Relaxed structures from a DFT study of the reaction Ge2H6(g) → GeH3* + GeH3* (dissociative adsorption) at two neighbouring rebonded atoms at a step's foot (bare Si and bare Si) on otherwise H-covered Si(001)-2×1 with rebonded SB steps

They can include metastable forms and reference structures, such as a clean host or a free molecule. Learned potentials proposed many of the starting structures, and made any amorphous part.

A slab (Ge2H96Si204), relaxed in r2SCAN+rVV10 with the first 128 atoms held:
302
Lattice="15.3748 0 0 0 30.7495 0 0 0 25" pbc="T T F"
H 1.922 0.789 6
H 5.766 0.789 6
H 9.609 0.789 6
H 13.453 0.789 6
H 1.922 3.055 6
H 5.766 3.055 6
H 9.609 3.055 6
H 13.453 3.055 6
H 1.922 4.633 6
H 5.766 4.633 6
H 9.609 4.633 6
H 13.453 4.633 6
H 1.922 6.899 6
H 5.766 6.899 6
H 9.609 6.899 6
H 13.453 6.899 6
H 1.922 8.476 6
H 5.766 8.476 6
H 9.609 8.476 6
H 13.453 8.476 6
H 1.922 10.742 6
H 5.766 10.742 6
H 9.609 10.742 6
H 13.453 10.742 6
H 1.922 12.32 6
H 5.766 12.32 6
H 9.609 12.32 6
H 13.453 12.32 6
H 1.922 14.586 6
H 5.766 14.586 6
H 9.609 14.586 6
H 13.453 14.586 6
H 1.922 16.164 6
H 5.766 16.164 6
H 9.609 16.164 6
H 13.453 16.164 6
H 1.922 18.43 6
H 5.766 18.43 6
H 9.609 18.43 6
H 13.453 18.43 6
H 1.922 20.007 6
H 5.766 20.007 6
H 9.609 20.007 6
H 13.453 20.007 6
H 1.922 22.273 6
H 5.766 22.273 6
H 9.609 22.273 6
H 13.453 22.273 6
H 1.922 23.851 6
H 5.766 23.851 6
H 9.609 23.851 6
H 13.453 23.851 6
H 1.922 26.117 6
H 5.766 26.117 6
H 9.609 26.117 6
H 13.453 26.117 6
H 1.922 27.695 6
H 5.766 27.695 6
H 9.609 27.695 6
H 13.453 27.695 6
H 1.922 29.961 6
H 5.766 29.961 6
H 9.609 29.961 6
H 13.453 29.961 6
Si 1.922 1.922 6.968
Si 5.766 1.922 6.968
Si 9.609 1.922 6.968
Si 13.453 1.922 6.968
Si 1.922 5.766 6.968
Si 5.766 5.766 6.968
Si 9.609 5.766 6.968
Si 13.453 5.766 6.968
Si 1.922 9.609 6.968
Si 5.766 9.609 6.968
Si 9.609 9.609 6.968
Si 13.453 9.609 6.968
Si 1.922 13.453 6.968
Si 5.766 13.453 6.968
Si 9.609 13.453 6.968
Si 13.453 13.453 6.968
Si 1.922 17.297 6.968
Si 5.766 17.297 6.968
Si 9.609 17.297 6.968
Si 13.453 17.297 6.968
Si 1.922 21.14 6.968
Si 5.766 21.14 6.968
Si 9.609 21.14 6.968
Si 13.453 21.14 6.968
Si 1.922 24.984 6.968
Si 5.766 24.984 6.968
Si 9.609 24.984 6.968
Si 13.453 24.984 6.968
Si 1.922 28.828 6.968
Si 5.766 28.828 6.968
Si 9.609 28.828 6.968
Si 13.453 28.828 6.968
Si 0 1.922 8.327
Si 3.844 1.922 8.327
Si 7.687 1.922 8.327
Si 11.531 1.922 8.327
Si 0 5.766 8.327
Si 3.844 5.766 8.327
Si 7.687 5.766 8.327
Si 11.531 5.766 8.327
Si 0 9.609 8.327
Si 3.844 9.609 8.327
Si 7.687 9.609 8.327
Si 11.531 9.609 8.327
Si 0 13.453 8.327
Si 3.844 13.453 8.327
Si 7.687 13.453 8.327
Si 11.531 13.453 8.327
Si 0 17.297 8.327
Si 3.844 17.297 8.327
Si 7.687 17.297 8.327
Si 11.531 17.297 8.327
Si 0 21.14 8.327
Si 3.844 21.14 8.327
Si 7.687 21.14 8.327
Si 11.531 21.14 8.327
Si 0 24.984 8.327
Si 3.844 24.984 8.327
Si 7.687 24.984 8.327
Si 11.531 24.984 8.327
Si 0 28.828 8.327
Si 3.844 28.828 8.327
Si 7.687 28.828 8.327
Si 11.531 28.828 8.327
Si 0 3.844 9.63
Si 3.844 3.844 9.63
Si 7.688 3.844 9.63
Si 11.531 3.844 9.63
Si 3.862 11.527 9.612
Si 7.669 11.526 9.617
Si 11.549 11.526 9.616
Si 15.356 11.527 9.612
Si 3.863 26.911 9.616
Si 7.668 26.91 9.616
Si 11.551 26.911 9.616
Si 15.355 26.911 9.616
Si 3.868 15.38 9.668
Si 7.663 15.38 9.669
Si 11.557 15.38 9.669
Si 15.35 15.38 9.669
Si 3.877 19.218 9.711
Si 7.655 19.218 9.711
Si 11.564 19.218 9.711
Si 15.342 19.218 9.711
Si 3.868 23.056 9.669
Si 7.662 23.056 9.669
Si 11.556 23.056 9.669
Si 15.35 23.056 9.669
Si 3.846 7.717 9.794
Si 7.686 7.718 9.796
Si 11.532 7.719 9.796
Si 15.373 7.717 9.793
Si 3.846 30.719 9.795
Si 7.685 30.719 9.795
Si 11.533 30.719 9.795
Si 15.373 30.719 9.795
Si 1.922 3.844 10.944
Si 5.766 3.845 10.945
Si 9.609 3.844 10.946
Si 13.453 3.844 10.945
Si 1.921 11.498 10.865
Si 9.609 11.492 10.875
Si 1.922 26.94 10.869
Si 9.609 26.94 10.869
Si 5.763 11.582 10.952
Si 13.454 11.582 10.951
Si 1.922 15.38 10.953
Si 9.611 15.379 10.954
Si 1.922 19.218 11.007
Si 9.609 19.217 11.007
Si 1.922 23.056 10.953
Si 9.609 23.055 10.953
Si 5.765 26.857 10.958
Si 13.453 26.857 10.958
Si 5.764 15.428 11.072
Si 13.453 15.427 11.074
Si 5.765 23.009 11.073
Si 13.453 23.009 11.073
Si 1.922 7.756 11.232
Si 5.766 7.777 11.244
Si 9.609 7.758 11.241
Si 13.453 7.777 11.243
Si 5.766 19.218 11.174
Si 13.453 19.217 11.175
Si 1.922 30.679 11.234
Si 5.765 30.659 11.245
Si 9.609 30.679 11.234
Si 13.453 30.659 11.245
Si 1.923 13.392 12.16
Si 9.612 13.39 12.162
Si 1.922 25.043 12.161
Si 9.609 25.043 12.161
Si 5.761 13.47 12.334
Si 13.455 13.468 12.337
Si 1.922 17.268 12.305
Si 9.61 17.267 12.305
Si 1.922 21.167 12.304
Si 9.609 21.167 12.304
Si 5.766 24.966 12.338
Si 13.453 24.966 12.338
Si 1.922 2.01 12.429
Si 5.766 2.004 12.426
Si 9.609 2.01 12.429
Si 13.453 2.004 12.427
Si 1.922 5.678 12.428
Si 5.766 5.685 12.429
Si 9.609 5.678 12.433
Si 13.453 5.685 12.427
Si 1.921 9.848 12.517
Si 9.611 9.849 12.539
Si 5.765 9.882 12.549
Si 13.453 9.882 12.547
Si 1.922 28.588 12.525
Si 9.609 28.588 12.525
Si 5.766 17.271 12.556
Si 13.453 17.271 12.557
Si 5.766 21.164 12.556
Si 13.453 21.164 12.556
Si 5.766 28.557 12.559
Si 13.453 28.557 12.56
Si -0.001 2.639 13.642
Si 3.845 2.638 13.642
Si 7.686 2.638 13.642
Si 11.533 2.638 13.643
Si 3.845 5.049 13.642
Si 7.686 5.049 13.646
Si 11.533 5.049 13.644
Si 15.373 5.051 13.642
Si 0.063 13.13 13.566
Si 3.781 13.13 13.568
Si 7.747 13.136 13.559
Si 11.472 13.129 13.568
Si 0.062 25.303 13.567
Si 3.781 25.303 13.567
Si 7.75 25.303 13.567
Si 11.469 25.303 13.567
Si 0.024 10.631 13.73
Si 3.818 10.63 13.731
Si 7.704 10.636 13.746
Si 0.024 27.802 13.736
Si 3.82 27.802 13.736
Si 7.711 27.801 13.736
Si 11.507 27.802 13.736
Si 11.516 10.623 13.754
Si 0.116 17.179 13.804
Si 3.728 17.179 13.804
Si 7.803 17.178 13.804
Si 11.416 17.178 13.805
Si 0.116 21.255 13.804
Si 3.728 21.256 13.804
Si 7.803 21.255 13.804
Si 11.416 21.255 13.804
Si 0.712 15.064 14.9
Si 3.133 15.064 14.901
Si 8.398 15.063 14.9
Si 10.819 15.062 14.903
Si 0.712 23.369 14.9
Si 3.132 23.369 14.9
Si 8.399 23.369 14.9
Si 10.82 23.369 14.9
H 0 2.113 15.04
H 3.844 2.112 15.039
H 7.686 2.111 15.04
H 11.532 2.111 15.04
H -0.001 5.578 15.04
H 3.843 5.573 15.041
H 7.687 5.572 15.044
H 11.534 5.574 15.042
Si 0.715 19.217 14.98
Si 3.129 19.217 14.981
Si 8.402 19.217 14.98
Si 10.817 19.217 14.981
H 0.051 10.139 15.139
H 3.789 10.133 15.138
H 0.04 28.293 15.146
H 3.804 28.293 15.146
H 7.727 28.293 15.146
H 11.491 28.293 15.146
Ge 11.632 9.752 15.972
Ge 7.55 9.917 16.003
H 7.631 8.394 16.109
H 10.716 8.538 16.127
H 13.062 9.304 16.271
H 0.226 15.064 16.313
H 3.619 15.062 16.313
H 7.911 15.062 16.313
H 11.303 15.062 16.316
H 0.227 23.369 16.314
H 3.617 23.369 16.313
H 7.914 23.369 16.313
H 11.304 23.369 16.313
H 0.221 19.218 16.39
H 3.623 19.218 16.391
H 7.908 19.217 16.39
H 11.31 19.218 16.391
H 6.205 10.37 16.568
H 8.65 10.528 16.865
H 11.233 10.795 17.011

A slab (Ge2H96Si204), relaxed in r2SCAN+rVV10 with the first 128 atoms held:
302
Lattice="15.3748 0 0 0 30.7495 0 0 0 25" pbc="T T F"
H 1.922 0.789 6
H 5.766 0.789 6
H 9.609 0.789 6
H 13.453 0.789 6
H 1.922 3.055 6
H 5.766 3.055 6
H 9.609 3.055 6
H 13.453 3.055 6
H 1.922 4.633 6
H 5.766 4.633 6
H 9.609 4.633 6
H 13.453 4.633 6
H 1.922 6.899 6
H 5.766 6.899 6
H 9.609 6.899 6
H 13.453 6.899 6
H 1.922 8.476 6
H 5.766 8.476 6
H 9.609 8.476 6
H 13.453 8.476 6
H 1.922 10.742 6
H 5.766 10.742 6
H 9.609 10.742 6
H 13.453 10.742 6
H 1.922 12.32 6
H 5.766 12.32 6
H 9.609 12.32 6
H 13.453 12.32 6
H 1.922 14.586 6
H 5.766 14.586 6
H 9.609 14.586 6
H 13.453 14.586 6
H 1.922 16.164 6
H 5.766 16.164 6
H 9.609 16.164 6
H 13.453 16.164 6
H 1.922 18.43 6
H 5.766 18.43 6
H 9.609 18.43 6
H 13.453 18.43 6
H 1.922 20.007 6
H 5.766 20.007 6
H 9.609 20.007 6
H 13.453 20.007 6
H 1.922 22.273 6
H 5.766 22.273 6
H 9.609 22.273 6
H 13.453 22.273 6
H 1.922 23.851 6
H 5.766 23.851 6
H 9.609 23.851 6
H 13.453 23.851 6
H 1.922 26.117 6
H 5.766 26.117 6
H 9.609 26.117 6
H 13.453 26.117 6
H 1.922 27.695 6
H 5.766 27.695 6
H 9.609 27.695 6
H 13.453 27.695 6
H 1.922 29.961 6
H 5.766 29.961 6
H 9.609 29.961 6
H 13.453 29.961 6
Si 1.922 1.922 6.968
Si 5.766 1.922 6.968
Si 9.609 1.922 6.968
Si 13.453 1.922 6.968
Si 1.922 5.766 6.968
Si 5.766 5.766 6.968
Si 9.609 5.766 6.968
Si 13.453 5.766 6.968
Si 1.922 9.609 6.968
Si 5.766 9.609 6.968
Si 9.609 9.609 6.968
Si 13.453 9.609 6.968
Si 1.922 13.453 6.968
Si 5.766 13.453 6.968
Si 9.609 13.453 6.968
Si 13.453 13.453 6.968
Si 1.922 17.297 6.968
Si 5.766 17.297 6.968
Si 9.609 17.297 6.968
Si 13.453 17.297 6.968
Si 1.922 21.14 6.968
Si 5.766 21.14 6.968
Si 9.609 21.14 6.968
Si 13.453 21.14 6.968
Si 1.922 24.984 6.968
Si 5.766 24.984 6.968
Si 9.609 24.984 6.968
Si 13.453 24.984 6.968
Si 1.922 28.828 6.968
Si 5.766 28.828 6.968
Si 9.609 28.828 6.968
Si 13.453 28.828 6.968
Si 0 1.922 8.327
Si 3.844 1.922 8.327
Si 7.687 1.922 8.327
Si 11.531 1.922 8.327
Si 0 5.766 8.327
Si 3.844 5.766 8.327
Si 7.687 5.766 8.327
Si 11.531 5.766 8.327
Si 0 9.609 8.327
Si 3.844 9.609 8.327
Si 7.687 9.609 8.327
Si 11.531 9.609 8.327
Si 0 13.453 8.327
Si 3.844 13.453 8.327
Si 7.687 13.453 8.327
Si 11.531 13.453 8.327
Si 0 17.297 8.327
Si 3.844 17.297 8.327
Si 7.687 17.297 8.327
Si 11.531 17.297 8.327
Si 0 21.14 8.327
Si 3.844 21.14 8.327
Si 7.687 21.14 8.327
Si 11.531 21.14 8.327
Si 0 24.984 8.327
Si 3.844 24.984 8.327
Si 7.687 24.984 8.327
Si 11.531 24.984 8.327
Si 0 28.828 8.327
Si 3.844 28.828 8.327
Si 7.687 28.828 8.327
Si 11.531 28.828 8.327
Si 0 3.844 9.63
Si 3.844 3.844 9.63
Si 7.688 3.844 9.63
Si 11.53 3.844 9.63
Si 3.862 11.528 9.612
Si 7.67 11.526 9.615
Si 11.551 11.526 9.616
Si 15.357 11.527 9.613
Si 3.863 26.911 9.616
Si 7.668 26.911 9.616
Si 11.551 26.911 9.616
Si 15.355 26.911 9.616
Si 3.869 15.38 9.67
Si 7.662 15.38 9.669
Si 11.555 15.38 9.67
Si 15.351 15.38 9.668
Si 3.877 19.218 9.711
Si 7.655 19.218 9.711
Si 11.564 19.218 9.711
Si 15.342 19.218 9.711
Si 3.869 23.056 9.669
Si 7.663 23.056 9.669
Si 11.556 23.056 9.669
Si 15.35 23.056 9.669
Si 3.845 7.717 9.793
Si 7.687 7.718 9.795
Si 11.532 7.718 9.795
Si 15.373 7.718 9.794
Si 3.846 30.719 9.795
Si 7.685 30.719 9.795
Si 11.533 30.719 9.795
Si 15.373 30.719 9.795
Si 1.922 3.844 10.944
Si 5.766 3.844 10.945
Si 9.609 3.845 10.946
Si 13.452 3.845 10.945
Si 1.922 11.498 10.866
Si 9.61 11.493 10.873
Si 1.922 26.94 10.869
Si 9.609 26.939 10.869
Si 5.764 11.583 10.95
Si 13.456 11.582 10.953
Si 1.922 15.38 10.953
Si 9.607 15.378 10.955
Si 1.922 19.218 11.006
Si 9.609 19.217 11.007
Si 1.922 23.056 10.953
Si 9.609 23.055 10.953
Si 5.766 26.857 10.958
Si 13.453 26.857 10.958
Si 5.766 15.426 11.075
Si 13.454 15.429 11.072
Si 5.766 23.008 11.073
Si 13.453 23.009 11.073
Si 1.922 7.757 11.232
Si 5.765 7.776 11.242
Si 9.61 7.758 11.239
Si 13.453 7.777 11.244
Si 5.766 19.217 11.174
Si 13.453 19.218 11.174
Si 1.922 30.679 11.235
Si 5.765 30.659 11.245
Si 9.609 30.679 11.235
Si 13.453 30.659 11.245
Si 1.921 13.393 12.161
Si 9.605 13.389 12.163
Si 1.922 25.043 12.161
Si 9.609 25.043 12.161
Si 5.765 13.467 12.339
Si 13.457 13.47 12.335
Si 1.922 17.268 12.304
Si 9.609 17.267 12.305
Si 1.922 21.167 12.304
Si 9.609 21.167 12.304
Si 5.766 24.966 12.338
Si 13.453 24.966 12.338
Si 1.922 2.01 12.429
Si 5.765 2.004 12.427
Si 9.609 2.01 12.429
Si 13.453 2.004 12.427
Si 1.922 5.678 12.428
Si 5.765 5.685 12.427
Si 9.609 5.678 12.432
Si 13.452 5.685 12.428
Si 1.922 9.848 12.519
Si 9.608 9.849 12.534
Si 5.766 9.882 12.543
Si 1.922 28.588 12.525
Si 9.609 28.588 12.525
Si 13.452 9.881 12.551
Si 5.766 17.271 12.557
Si 13.453 17.272 12.556
Si 5.766 21.164 12.556
Si 13.453 21.164 12.556
Si 5.765 28.557 12.559
Si 13.453 28.557 12.56
Si 3.845 2.639 13.642
Si 7.685 2.638 13.642
Si 11.532 2.638 13.642
Si 15.373 2.639 13.642
Si 7.685 5.05 13.644
Si 11.532 5.049 13.645
Si 3.845 5.05 13.642
Si 15.373 5.05 13.642
Si 0.063 13.131 13.569
Si 3.781 13.13 13.567
Si 7.747 13.126 13.573
Si 11.471 13.136 13.558
Si 0.062 25.303 13.567
Si 3.781 25.303 13.567
Si 7.75 25.302 13.567
Si 11.469 25.303 13.567
Si 0.025 10.631 13.733
Si 3.822 10.631 13.73
Si 11.512 10.635 13.746
Si 0.024 27.802 13.737
Si 3.82 27.801 13.736
Si 7.711 27.801 13.736
Si 11.507 27.801 13.736
Si 7.703 10.617 13.752
Si 0.116 17.179 13.804
Si 3.728 17.179 13.804
Si 7.803 17.178 13.805
Si 11.416 17.179 13.804
Si 0.116 21.256 13.804
Si 3.728 21.255 13.804
Si 7.803 21.255 13.804
Si 11.416 21.255 13.804
Si 0.712 15.065 14.901
Si 3.133 15.065 14.9
Si 8.4 15.063 14.903
Si 10.821 15.063 14.9
Si 0.712 23.369 14.9
Si 3.132 23.369 14.9
Si 8.399 23.369 14.9
Si 10.819 23.369 14.9
H -0.001 2.113 15.04
H 3.845 2.113 15.04
H 7.686 2.112 15.04
H 11.532 2.111 15.04
H 0 5.577 15.04
H 3.844 5.576 15.04
H 7.684 5.575 15.042
H 11.531 5.572 15.044
Si 0.715 19.218 14.981
Si 3.129 19.217 14.981
Si 8.402 19.217 14.981
Si 10.817 19.217 14.981
H 0.053 10.134 15.139
H 3.803 10.139 15.139
H 0.04 28.293 15.146
H 3.804 28.293 15.146
H 7.727 28.292 15.146
H 11.491 28.293 15.146
Ge 7.604 9.646 15.931
Ge 11.669 9.95 16.015
H 8.651 8.54 16.057
H 6.228 9.013 16.14
H 11.6 8.431 16.158
H 0.228 15.066 16.314
H 3.617 15.065 16.314
H 7.919 15.066 16.317
H 11.306 15.062 16.313
H 0.227 23.369 16.314
H 3.616 23.369 16.314
H 7.914 23.369 16.314
H 11.304 23.369 16.314
H 0.222 19.218 16.391
H 3.623 19.218 16.391
H 7.909 19.217 16.391
H 11.31 19.217 16.391
H 13.011 10.429 16.565
H 10.565 10.574 16.865
H 7.838 10.661 17.046
